Relaxed structures: Fm-3m YB12(100) on Fm-3m Ca(100)

5 cells of YB12(100) on 9 of Ca(100), with [031] along [011]; the film is strained by −0.5% and −0.5% in the plane and +0.3% along its normal. The learned potential PET-MAD placed the film on the substrate, for up to three pairs of terminations. DFT then relaxed up to 6 Å on each side of the interface, with the rest of the substrate held and the rest of the film rigid, and the same atoms of each slab alone.

The interface (180 B, 45 Ca and 15 Y atoms), relaxed in r2SCAN+rVV10:
240
Lattice="11.7839 0 0 0 11.7839 0 0 0 36" pbc="T T F"
Ca 3.927 3.919 6.575
Ca 7.855 3.919 6.575
Ca 11.783 3.919 6.575
Ca 3.927 7.847 6.575
Ca 7.855 7.847 6.575
Ca 11.783 7.847 6.575
Ca 3.927 11.775 6.575
Ca 7.855 11.775 6.575
Ca 11.783 11.775 6.575
Ca 1.961 1.96 9.259
Ca 5.889 1.96 9.259
Ca 9.817 1.96 9.259
Ca 1.961 5.888 9.259
Ca 5.889 5.888 9.259
Ca 9.817 5.888 9.259
Ca 1.961 9.816 9.259
Ca 5.889 9.816 9.259
Ca 9.817 9.816 9.259
Ca 0 0 12.019
Ca 3.928 0 12.019
Ca 7.856 0 12.019
Ca 0 3.928 12.019
Ca 3.928 3.928 12.019
Ca 7.856 3.928 12.019
Ca 0 7.856 12.019
Ca 3.928 7.856 12.019
Ca 7.856 7.856 12.019
Ca 5.897 5.886 14.378
Ca 9.654 2.009 14.71
Ca 2.143 9.77 14.713
Ca 5.639 1.926 14.772
Ca 1.945 5.8 14.844
Ca 9.85 5.979 14.838
Ca 6.156 9.85 14.77
Ca 1.761 1.897 14.958
Ca 10.035 9.884 14.967
Ca 7.277 4.266 17.202
Ca 4.542 7.495 17.203
Ca 0.023 11.778 17.854
Ca 7.734 0.861 17.962
Ca 10.906 3.453 18.03
Ca 0.908 8.318 18.032
Ca 4.087 10.895 17.963
Ca 3.45 3.921 18.121
Ca 8.377 7.838 18.121
B 1.056 1.728 19.435
B 8.466 3.121 19.352
B 3.369 8.635 19.354
B 10.783 10.034 19.432
B 5.794 4.025 19.499
B 1.375 5.431 19.486
B 10.465 6.327 19.485
B 6.041 7.731 19.5
B 2.106 0.39 19.562
B 3.722 0.884 19.607
B 2.638 2.067 19.649
B 6.841 2.714 19.569
B 4.995 9.043 19.568
B 9.201 9.69 19.648
B 8.116 10.873 19.605
B 9.732 11.368 19.562
B 7.417 4.399 19.678
B 11.546 5.078 19.691
B 0.295 6.68 19.69
B 4.418 7.359 19.679
B 5.006 0.301 20.49
B 11.537 2.056 20.466
B 9.698 2.668 20.464
B 4.51 4.394 20.541
B 2.642 5.011 20.523
B 9.198 6.745 20.522
B 7.327 7.363 20.542
B 2.139 9.09 20.463
B 0.299 9.702 20.469
B 6.832 11.455 20.489
B 10.164 0.963 20.666
B 6.4 1.364 20.683
B 11.079 3.722 20.737
B 0.76 8.035 20.735
B 5.44 10.392 20.682
B 1.676 10.794 20.667
B 3.119 3.352 20.775
B 7.818 5.688 20.763
B 4.022 6.069 20.766
B 8.722 8.404 20.774
B 7.52 0.77 21.916
B 11.441 0.761 21.896
B 5.124 1.568 21.913
B 9.035 1.566 21.899
B 0.444 3.125 21.927
B 4.392 3.115 21.942
B 1.954 3.937 21.938
B 9.819 3.924 21.934
B 5.174 5.471 21.947
B 9.107 5.479 21.939
B 2.725 6.271 21.941
B 6.667 6.293 21.947
B 2.015 7.828 21.932
B 9.886 7.825 21.937
B 7.443 8.636 21.943
B 11.397 8.635 21.929
B 2.804 10.196 21.899
B 6.712 10.184 21.91
B 0.394 10.993 21.898
B 4.319 10.992 21.916
Y 2.363 1.16 22.035
Y 7.098 3.517 22.016
Y 4.737 8.242 22.016
Y 9.469 10.599 22.034
Y 0.024 5.88 22.08
B 4.689 0.399 23.176
B 6.307 1.142 23.216
B 10.24 1.174 23.199
B 0.081 1.928 23.173
B 9.402 2.747 23.182
B 3.174 3.529 23.218
B 11.016 3.498 23.228
B 4.793 4.288 23.194
B 2.344 5.103 23.206
B 3.953 5.873 23.202
B 7.885 5.885 23.202
B 9.504 6.65 23.195
B 7.055 7.466 23.205
B 8.664 8.229 23.218
B 0.821 8.26 23.229
B 2.445 9.006 23.172
B 11.764 9.827 23.183
B 1.597 10.583 23.201
B 5.531 10.616 23.214
B 7.158 11.355 23.166
B 9.86 0.001 24.425
B 3.585 0.765 24.43
B 1.199 1.56 24.422
B 6.707 2.323 24.429
B 2.79 2.357 24.425
B 8.299 3.122 24.43
B 5.912 3.916 24.422
B 7.503 4.714 24.425
B 11.421 4.679 24.429
B 1.228 5.479 24.43
B 10.626 6.273 24.422
B 4.351 7.036 24.429
B 0.433 7.071 24.425
B 5.942 7.835 24.43
B 3.556 8.63 24.422
B 5.146 9.428 24.425
B 9.064 9.393 24.429
B 10.655 10.192 24.43
B 8.269 10.987 24.422
B 1.994 11.75 24.429
B 0.81 0.397 25.697
B 8.656 0.369 25.695
B 7.871 1.885 25.672
B 3.984 2.014 25.671
Y 10.652 2.337 25.693
B 1.586 2.725 25.695
B 5.523 2.753 25.697
B 0.8 4.242 25.672
B 8.698 4.37 25.671
Y 3.581 4.694 25.693
B 6.3 5.082 25.695
B 10.237 5.11 25.697
B 5.514 6.598 25.672
B 1.627 6.727 25.671
Y 8.295 7.051 25.693
B 11.013 7.439 25.695
B 3.167 7.467 25.697
B 10.227 8.955 25.672
B 6.341 9.084 25.671
Y 1.224 9.408 25.693
B 3.943 9.796 25.695
B 7.88 9.824 25.697
B 3.157 11.312 25.672
B 11.055 11.441 25.671
Y 5.938 11.764 25.693
B 3.633 0.751 26.835
B 8.346 3.108 26.835
B 1.276 5.465 26.835
B 5.989 7.821 26.835
B 10.703 10.178 26.835
B 1.207 1.559 26.995
B 2.804 2.328 26.964
B 6.737 2.341 26.965
B 5.921 3.916 26.995
B 7.517 4.685 26.964
B 11.45 4.698 26.965
B 10.634 6.272 26.995
B 0.447 7.042 26.964
B 4.38 7.054 26.965
B 3.564 8.629 26.995
B 5.16 9.398 26.964
B 9.093 9.411 26.965
B 8.278 10.986 26.995
B 2.023 11.768 26.965
B 9.874 11.755 26.964
B 4.807 0.358 28.007
B 9.52 2.715 28.007
B 2.45 5.072 28.007
B 7.164 7.429 28.007
B 0.093 9.786 28.007
B 10.22 1.1 28.243
B 6.334 1.229 28.242
B 3.15 3.457 28.243
B 11.048 3.586 28.242
B 7.863 5.813 28.243
B 3.977 5.943 28.242
B 0.793 8.17 28.243
B 8.691 8.299 28.242
B 5.506 10.527 28.243
B 1.621 10.656 28.242
B 0.16 1.907 28.327
B 4.873 4.263 28.327
B 9.587 6.62 28.327
B 2.517 8.977 28.327
B 7.23 11.334 28.327
B 11.461 0.472 29.208
B 7.696 0.981 29.218
B 4.391 2.829 29.208
B 0.626 3.338 29.218
B 9.104 5.186 29.208
B 5.34 5.695 29.218
B 2.034 7.542 29.208
B 10.053 8.052 29.218
B 6.747 9.899 29.208
B 2.983 10.408 29.218
Y 2.37 1.165 29.334
Y 7.084 3.522 29.334
Y 0.013 5.879 29.334
Y 4.727 8.236 29.334
Y 9.441 10.592 29.334
B 4.987 1.262 29.465
B 9.115 1.881 29.459
B 9.7 3.619 29.465
B 2.045 4.238 29.459
B 2.63 5.976 29.465
B 6.759 6.595 29.459
B 7.343 8.333 29.465
B 11.472 8.952 29.459
B 0.273 10.69 29.465
B 4.402 11.309 29.459

The strained slab of Fm-3m YB12(100) alone (180 B and 15 Y atoms), relaxed in r2SCAN+rVV10:
195
Lattice="11.7839 0 0 0 11.7839 0 0 0 23.04" pbc="T T F"
B 2.125 0.366 6.572
B 3.718 0.718 6.603
B 1.064 1.606 6.61
B 2.658 1.955 6.571
B 6.839 2.722 6.572
B 8.432 3.075 6.603
B 5.777 3.962 6.61
B 7.371 4.312 6.571
B 11.553 5.079 6.572
B 1.362 5.431 6.603
B 10.491 6.319 6.61
B 0.301 6.669 6.571
B 4.482 7.436 6.572
B 6.075 7.788 6.603
B 3.421 8.676 6.61
B 5.014 9.026 6.571
B 9.196 9.793 6.572
B 10.789 10.145 6.603
B 8.134 11.033 6.61
B 9.728 11.383 6.571
B 5.027 0.281 7.461
B 11.535 2.041 7.463
B 9.741 2.638 7.461
B 4.464 4.398 7.463
B 2.671 4.994 7.461
B 9.178 6.754 7.463
B 7.384 7.351 7.461
B 2.107 9.111 7.463
B 0.314 9.708 7.461
B 6.821 11.468 7.463
B 10.178 0.956 7.615
B 6.384 1.367 7.614
B 3.107 3.313 7.615
B 11.098 3.724 7.614
B 7.821 5.67 7.615
B 4.028 6.08 7.614
B 0.75 8.026 7.615
B 8.741 8.437 7.614
B 5.464 10.383 7.615
B 1.671 10.794 7.614
B 7.505 0.782 8.877
B 11.423 0.752 8.878
B 9.053 1.546 8.878
B 5.133 1.567 8.88
B 0.435 3.139 8.877
B 4.353 3.109 8.878
B 1.983 3.903 8.878
B 9.847 3.924 8.88
B 5.149 5.495 8.877
B 9.066 5.466 8.878
B 2.776 6.28 8.88
B 6.696 6.26 8.878
B 1.996 7.822 8.878
B 9.862 7.852 8.877
B 7.49 8.637 8.88
B 11.41 8.617 8.878
B 2.792 10.209 8.877
B 6.709 10.179 8.878
B 0.419 10.994 8.88
B 4.34 10.973 8.878
Y 2.383 1.163 9.09
Y 7.096 3.519 9.09
Y 0.026 5.876 9.09
Y 4.739 8.233 9.09
Y 9.453 10.59 9.09
B 4.698 0.391 10.149
B 0.08 1.931 10.139
B 9.412 2.748 10.149
B 4.794 4.288 10.139
B 2.341 5.105 10.149
B 9.507 6.645 10.139
B 7.055 7.461 10.149
B 2.437 9.002 10.139
B 11.769 9.818 10.149
B 7.151 11.358 10.139
B 6.309 1.146 10.195
B 10.245 1.178 10.194
B 3.175 3.535 10.194
B 11.023 3.503 10.195
B 3.952 5.86 10.195
B 7.889 5.892 10.194
B 0.818 8.249 10.194
B 8.666 8.217 10.195
B 1.595 10.574 10.195
B 5.532 10.605 10.194
B 9.861 -0.001 11.403
B 3.586 0.763 11.408
B 1.199 1.558 11.4
B 6.708 2.321 11.407
B 2.79 2.356 11.403
B 8.299 3.12 11.408
B 5.913 3.914 11.4
B 7.504 4.712 11.403
B 11.421 4.678 11.407
B 1.229 5.477 11.408
B 10.626 6.271 11.4
B 4.351 7.034 11.407
B 0.433 7.069 11.403
B 5.942 7.833 11.408
B 3.556 8.628 11.4
B 5.147 9.426 11.403
B 9.065 9.391 11.407
B 10.656 10.19 11.408
B 8.27 10.985 11.4
B 1.994 11.748 11.407
B 7.871 1.883 12.65
B 3.985 2.012 12.649
B 0.801 4.24 12.65
B 8.698 4.368 12.649
B 5.514 6.596 12.65
B 1.628 6.725 12.649
B 10.228 8.953 12.65
B 6.341 9.082 12.649
B 3.158 11.31 12.65
B 11.055 11.439 12.649
B 0.81 0.395 12.675
B 8.657 0.367 12.673
Y 10.652 2.335 12.671
B 1.587 2.724 12.673
B 5.524 2.751 12.675
Y 3.582 4.692 12.671
B 6.3 5.08 12.673
B 10.237 5.108 12.675
Y 8.295 7.049 12.671
B 11.014 7.437 12.673
B 3.167 7.465 12.675
Y 1.225 9.406 12.671
B 3.943 9.794 12.673
B 7.88 9.822 12.675
Y 5.938 11.762 12.671
B 3.633 0.749 13.814
B 8.347 3.106 13.814
B 1.276 5.463 13.814
B 5.99 7.819 13.814
B 10.703 10.176 13.814
B 2.804 2.326 13.942
B 6.737 2.339 13.943
B 7.518 4.683 13.942
B 11.45 4.696 13.943
B 0.447 7.04 13.942
B 4.38 7.053 13.943
B 5.161 9.396 13.942
B 9.094 9.409 13.943
B 2.023 11.766 13.943
B 9.874 11.753 13.942
B 1.208 1.557 13.973
B 5.921 3.914 13.973
B 10.635 6.27 13.973
B 3.564 8.627 13.973
B 8.278 10.984 13.973
B 4.807 0.357 14.985
B 9.521 2.713 14.985
B 2.45 5.07 14.985
B 7.164 7.427 14.985
B 0.094 9.784 14.985
B 10.22 1.098 15.221
B 6.334 1.227 15.22
B 3.15 3.455 15.221
B 11.048 3.584 15.22
B 7.864 5.811 15.221
B 3.978 5.941 15.22
B 0.793 8.168 15.221
B 8.691 8.297 15.22
B 5.507 10.525 15.221
B 1.621 10.654 15.22
B 0.16 1.905 15.305
B 4.874 4.261 15.305
B 9.587 6.618 15.305
B 2.517 8.975 15.305
B 7.231 11.332 15.305
B 11.461 0.47 16.186
B 7.697 0.979 16.197
B 4.391 2.827 16.186
B 0.626 3.336 16.197
B 9.105 5.184 16.186
B 5.34 5.693 16.197
B 2.034 7.54 16.186
B 10.053 8.05 16.197
B 6.748 9.897 16.186
B 2.983 10.406 16.197
Y 2.371 1.163 16.312
Y 7.084 3.52 16.312
Y 0.014 5.877 16.312
Y 4.727 8.234 16.312
Y 9.441 10.591 16.312
B 4.987 1.261 16.443
B 9.116 1.879 16.437
B 9.701 3.617 16.443
B 2.045 4.236 16.437
B 2.63 5.974 16.443
B 6.759 6.593 16.437
B 7.344 8.331 16.443
B 11.473 8.95 16.437
B 0.274 10.688 16.443
B 4.402 11.307 16.437

The interface (180 B, 45 Ca and 15 Y atoms), relaxed in r2SCAN+rVV10:
240
Lattice="11.7839 0 0 0 11.7839 0 0 0 38.4" pbc="T T F"
Ca 3.927 3.919 7.461
Ca 7.855 3.919 7.461
Ca 11.783 3.919 7.461
Ca 3.927 7.847 7.461
Ca 7.855 7.847 7.461
Ca 11.783 7.847 7.461
Ca 3.927 11.775 7.461
Ca 7.855 11.775 7.461
Ca 11.783 11.775 7.461
Ca 1.961 1.96 10.145
Ca 5.889 1.96 10.145
Ca 9.817 1.96 10.145
Ca 1.961 5.888 10.145
Ca 5.889 5.888 10.145
Ca 9.817 5.888 10.145
Ca 1.961 9.816 10.145
Ca 5.889 9.816 10.145
Ca 9.817 9.816 10.145
Ca 0 0 12.905
Ca 3.928 0 12.905
Ca 7.856 0 12.905
Ca 0 3.928 12.905
Ca 3.928 3.928 12.905
Ca 7.856 3.928 12.905
Ca 0 7.856 12.905
Ca 3.928 7.856 12.905
Ca 7.856 7.856 12.905
Ca 6.042 1.968 15.534
Ca 5.744 5.865 15.545
Ca 1.976 9.949 15.493
Ca 9.851 9.659 15.568
Ca 5.881 9.808 15.74
Ca 10.07 1.75 15.844
Ca 9.624 5.66 15.841
Ca 2.197 2.211 15.886
Ca 1.73 6.092 15.883
Ca 4.496 0.374 18.536
Ca 7.266 7.485 18.534
Ca 3.518 8.412 18.519
Ca 8.162 11.22 18.522
Ca 0.703 11.489 18.482
Ca 7.732 3.1 18.563
Ca 4.278 4.876 18.712
Ca 10.768 8.018 18.739
Ca 0.11 3.864 19.229
B 7.58 0.058 21.14
B 1.402 0.459 21.079
B 5.728 0.706 21.095
B 6.525 3.061 21.143
B 3.192 5.851 21.08
B 9.842 7.128 21.129
B 3.842 7.595 21.1
B 8.075 7.83 21.1
B 0.809 10.497 21.116
Y 10.471 0.446 21.232
B 8.319 2.475 21.172
Y 3.53 2.694 21.216
B 9.892 3.123 21.228
B 10.78 5.717 21.157
B 6.424 7.104 21.224
Y 1.158 7.486 21.244
Y 5.88 9.787 21.247
B 8.492 10.312 21.229
B 0.84 2.018 21.319
B 5.658 4.527 21.334
B 1.824 4.92 21.281
Y 8.225 5.123 21.296
B 3.167 9.219 21.261
B 11.12 9.637 21.284
B 4.14 0.045 21.357
B 1.243 3.506 22.114
B 11.271 2.685 22.194
B 0.343 5.232 22.186
B 2.786 0.43 22.3
B 10.505 4.372 22.286
B 4.314 5.019 22.261
B 5.174 7.513 22.34
B 10.617 8.301 22.27
B 1.932 9.723 22.332
B 9.8 9.978 22.325
B 3.602 10.52 22.323
B 8.212 1.169 22.398
B 5.831 1.959 22.384
B 5.98 5.875 22.36
B 8.193 9.092 22.393
B 6.622 0.34 22.499
B 3.619 6.661 22.519
B 8.999 7.532 22.522
B 1.25 11.355 22.542
B 7.421 2.763 22.566
B 2.285 3.158 23.516
B 3.889 3.924 23.541
B 0.761 6.308 23.54
B 9.371 0.813 23.6
B 3.1 1.574 23.568
B 10.974 1.576 23.553
B 4.706 2.345 23.596
B 9.414 4.736 23.615
B 7.052 5.525 23.648
B 11.712 7.882 23.565
B 1.55 8.615 23.589
B 5.488 8.64 23.601
B 7.069 9.433 23.634
B 4.665 10.202 23.622
B 10.197 11.03 23.607
B 7.822 3.914 23.716
B 8.635 6.345 23.695
B 2.405 7.039 23.674
B 6.248 11.002 23.68
B 0.044 11.78 23.679
B 1.904 2.008 24.848
Y 11.75 3.94 24.839
B 2.682 4.315 24.838
B 4.273 1.162 24.861
B 0.366 1.255 24.874
Y 7.024 1.578 24.871
B 9.811 1.998 24.863
B 9.068 3.534 24.893
B 5.068 3.572 24.855
B 6.597 4.347 24.9
B 1.9 5.846 24.866
B 9.845 5.896 24.892
Y 4.694 6.287 24.885
B 7.402 6.713 24.909
B 11.363 6.673 24.853
B 6.647 8.233 24.885
B 2.737 8.286 24.886
Y 9.401 8.672 24.884
B 0.337 9.04 24.859
B 4.275 9.029 24.879
B 7.474 10.611 24.894
B 11.358 10.575 24.884
Y 2.335 10.995 24.881
B 5.027 11.406 24.887
B 8.991 11.402 24.877
B 11.77 0.004 26.142
B 3.107 1.565 26.146
B 10.971 1.595 26.147
B 4.7 2.361 26.142
B 7.821 3.922 26.146
B 3.9 3.952 26.147
B 9.413 4.718 26.142
B 0.75 6.279 26.146
B 8.614 6.309 26.147
B 2.343 7.074 26.142
B 5.464 8.636 26.146
B 1.544 8.665 26.147
B 7.056 9.431 26.142
B 6.257 11.022 26.147
B 10.178 10.992 26.146
B 9.38 0.8 26.151
B 2.309 3.156 26.151
B 7.023 5.513 26.151
B 11.736 7.87 26.151
B 4.666 10.227 26.151
B 5.882 1.967 27.347
B 10.596 4.324 27.347
B 3.525 6.681 27.347
B 8.239 9.037 27.347
B 1.169 11.394 27.347
B 2.733 0.444 27.386
B 6.632 0.36 27.385
B 8.201 1.193 27.359
B 11.346 2.717 27.385
B 7.446 2.801 27.386
B 1.131 3.55 27.359
B 4.275 5.074 27.385
B 0.376 5.158 27.386
B 5.844 5.907 27.359
B 8.989 7.431 27.385
B 5.089 7.515 27.386
B 10.558 8.264 27.359
B 1.918 9.787 27.385
B 9.803 9.871 27.386
B 3.487 10.62 27.359
Y 10.576 0.399 28.468
Y 3.506 2.756 28.468
Y 8.219 5.113 28.468
Y 1.149 7.469 28.468
Y 5.863 9.826 28.468
B 3.907 0.03 28.654
B 1.538 0.809 28.654
B 5.46 0.784 28.654
B 0.747 2.344 28.653
B 8.621 2.387 28.654
B 10.173 3.14 28.654
B 6.252 3.166 28.654
B 1.55 4.743 28.654
B 5.461 4.701 28.653
B 3.103 5.497 28.654
B 10.966 5.523 28.654
B 6.264 7.1 28.654
B 10.174 7.057 28.653
B 3.895 7.88 28.654
B 7.817 7.854 28.654
B 3.104 9.414 28.653
B 10.977 9.457 28.654
B 0.746 10.211 28.654
B 8.609 10.236 28.654
B 7.818 11.771 28.653
B 8.425 1.121 29.883
B 5.657 2.043 29.898
B 1.354 3.477 29.883
B 10.371 4.4 29.898
B 6.068 5.834 29.883
B 3.301 6.757 29.898
B 10.781 8.191 29.883
B 8.014 9.114 29.898
B 3.711 10.548 29.883
B 0.944 11.47 29.898
B 2.624 0.112 30.082
B 6.745 0.695 30.08
B 7.337 2.468 30.082
B 11.458 3.051 30.08
B 0.267 4.825 30.082
B 4.388 5.408 30.08
B 4.981 7.182 30.082
B 9.101 7.765 30.08
B 9.694 9.539 30.082
B 2.031 10.122 30.08
B 11.37 0.137 30.918
B 9.774 0.663 30.907
B 11.026 1.748 30.946
B 4.3 2.494 30.918
B 2.703 3.02 30.907
B 3.955 4.104 30.946
B 9.013 4.851 30.918
B 7.417 5.377 30.907
B 8.669 6.461 30.946
B 1.943 7.208 30.918
B 0.347 7.733 30.907
B 1.599 8.818 30.946
B 6.656 9.564 30.918
B 5.06 10.09 30.907
B 6.312 11.175 30.946
B 3.058 1.412 30.956
B 7.772 3.769 30.956
B 0.702 6.126 30.956
B 5.415 8.483 30.956
B 10.129 10.839 30.956

The strained slab of Fm-3m YB12(100) alone (180 B and 15 Y atoms), relaxed in r2SCAN+rVV10:
195
Lattice="11.7839 0 0 0 11.7839 0 0 0 23.04" pbc="T T F"
B 1.401 0.447 6.544
B 3.218 5.827 6.537
B 7.669 0.223 6.639
B 5.756 0.85 6.636
B 8.32 2.246 6.623
B 6.428 2.901 6.644
B 9.835 7.157 6.551
B 3.78 7.552 6.563
B 8.119 7.727 6.585
B 0.828 10.507 6.578
Y 10.541 0.423 6.747
Y 3.572 2.716 6.71
Y 1.156 7.491 6.715
Y 5.928 9.82 6.737
B 0.875 2.012 6.842
B 1.847 4.907 6.834
Y 8.221 5.052 6.762
B 3.209 9.128 6.849
B 4.22 0.116 6.889
B 9.832 2.976 6.902
B 5.624 4.404 6.892
B 10.771 5.8 6.862
B 6.549 7.138 6.872
B 11.205 9.603 6.873
B 8.468 10.506 6.915
B 1.271 3.485 7.62
B 11.303 2.64 7.721
B 10.463 4.342 7.74
B 0.379 5.236 7.679
B 3.677 10.515 7.737
B 2.795 0.429 7.757
B 4.31 5.006 7.779
B 6.015 5.808 7.792
B 5.161 7.499 7.767
B 10.636 8.282 7.781
B 8.183 9.085 7.811
B 1.939 9.745 7.804
B 9.831 10 7.793
B 6.645 0.327 8.016
B 8.231 1.166 8.004
B 5.852 1.952 7.989
B 7.456 2.779 8.022
B 3.606 6.642 8.009
B 9.031 7.523 8.022
B 1.236 11.373 8.021
B 2.315 3.136 9.019
B 0.777 6.293 9.045
B 3.115 1.55 9.065
B 10.998 1.559 9.088
B 4.711 2.338 9.147
B 3.901 3.925 9.072
B 9.416 4.731 9.103
B 7.083 5.504 9.119
B 11.737 7.873 9.076
B 1.574 8.621 9.083
B 5.502 8.61 9.07
B 7.08 9.405 9.113
B 4.699 10.175 9.086
B 10.231 11.036 9.108
B 9.389 0.804 9.162
B 7.843 3.906 9.184
B 8.655 6.344 9.196
B 2.415 7.031 9.175
B 6.272 10.984 9.173
B 0.067 11.774 9.19
B 2.69 4.299 10.348
B 4.271 1.129 10.368
B 0.395 1.233 10.39
Y 7.049 1.562 10.388
B 1.929 1.988 10.352
B 9.836 1.998 10.383
B 9.077 3.528 10.385
B 5.088 3.573 10.368
Y 11.76 3.927 10.352
B 6.625 4.338 10.387
B 1.911 5.832 10.37
B 9.861 5.874 10.39
Y 4.707 6.265 10.4
B 7.408 6.686 10.399
B 11.384 6.654 10.358
B 6.651 8.211 10.373
B 2.754 8.28 10.382
Y 9.417 8.651 10.398
B 0.361 9.032 10.362
B 4.3 9.019 10.365
B 7.495 10.577 10.384
B 11.374 10.562 10.387
Y 2.354 10.981 10.391
B 5.037 11.373 10.375
B 9.019 11.357 10.385
B 3.125 1.548 11.65
B 4.717 2.344 11.645
B 7.838 3.905 11.65
B 9.431 4.701 11.645
B 0.768 6.262 11.65
B 2.361 7.058 11.645
B 5.482 8.619 11.65
B 7.074 9.414 11.645
B 10.195 10.975 11.65
B 0.004 11.771 11.645
B 9.397 0.783 11.655
B 10.989 1.578 11.65
B 2.327 3.139 11.655
B 3.918 3.935 11.65
B 7.04 5.496 11.655
B 8.632 6.292 11.65
B 11.754 7.853 11.655
B 1.561 8.648 11.65
B 4.684 10.21 11.655
B 6.275 11.005 11.65
B 6.65 0.343 12.889
B 2.75 0.427 12.889
B 8.219 1.176 12.862
B 5.9 1.95 12.851
B 11.363 2.7 12.889
B 7.464 2.784 12.889
B 1.148 3.533 12.862
B 10.613 4.307 12.851
B 0.393 5.141 12.889
B 4.293 5.057 12.889
B 5.862 5.89 12.862
B 3.543 6.664 12.851
B 9.006 7.414 12.889
B 5.107 7.498 12.889
B 10.575 8.247 12.862
B 8.257 9.02 12.851
B 1.936 9.77 12.889
B 9.82 9.854 12.889
B 3.505 10.603 12.862
B 1.186 11.377 12.851
Y 10.594 0.382 13.972
Y 3.523 2.739 13.972
Y 8.237 5.096 13.972
Y 1.167 7.452 13.972
Y 5.88 9.809 13.972
B 3.925 0.013 14.157
B 1.556 0.792 14.158
B 5.477 0.767 14.158
B 0.765 2.327 14.156
B 8.638 2.37 14.157
B 6.27 3.149 14.158
B 10.191 3.123 14.158
B 1.568 4.726 14.157
B 5.478 4.684 14.156
B 3.121 5.48 14.158
B 10.983 5.506 14.158
B 10.192 7.04 14.156
B 6.282 7.083 14.157
B 7.834 7.837 14.158
B 3.913 7.862 14.158
B 3.122 9.397 14.156
B 10.995 9.44 14.157
B 0.764 10.194 14.158
B 8.627 10.219 14.158
B 7.835 11.754 14.156
B 8.442 1.104 15.386
B 5.675 2.026 15.401
B 1.372 3.46 15.386
B 10.389 4.383 15.401
B 6.085 5.817 15.386
B 3.318 6.74 15.401
B 10.799 8.174 15.386
B 8.032 9.097 15.401
B 3.728 10.531 15.386
B 0.961 11.453 15.401
B 2.641 0.095 15.586
B 6.762 0.678 15.583
B 7.355 2.451 15.586
B 11.476 3.034 15.583
B 0.285 4.808 15.586
B 4.405 5.391 15.583
B 4.998 7.165 15.586
B 9.119 7.748 15.583
B 9.712 9.522 15.586
B 2.049 10.105 15.583
B 11.387 0.12 16.421
B 9.791 0.646 16.411
B 11.043 1.731 16.45
B 4.317 2.477 16.421
B 2.721 3.003 16.411
B 3.973 4.088 16.45
B 9.031 4.834 16.421
B 7.434 5.36 16.411
B 8.687 6.444 16.45
B 1.96 7.191 16.421
B 0.364 7.716 16.411
B 1.616 8.801 16.45
B 6.674 9.547 16.421
B 5.078 10.073 16.411
B 6.33 11.158 16.45
B 3.076 1.395 16.459
B 7.789 3.752 16.459
B 0.719 6.109 16.459
B 5.433 8.466 16.459
B 10.146 10.822 16.459
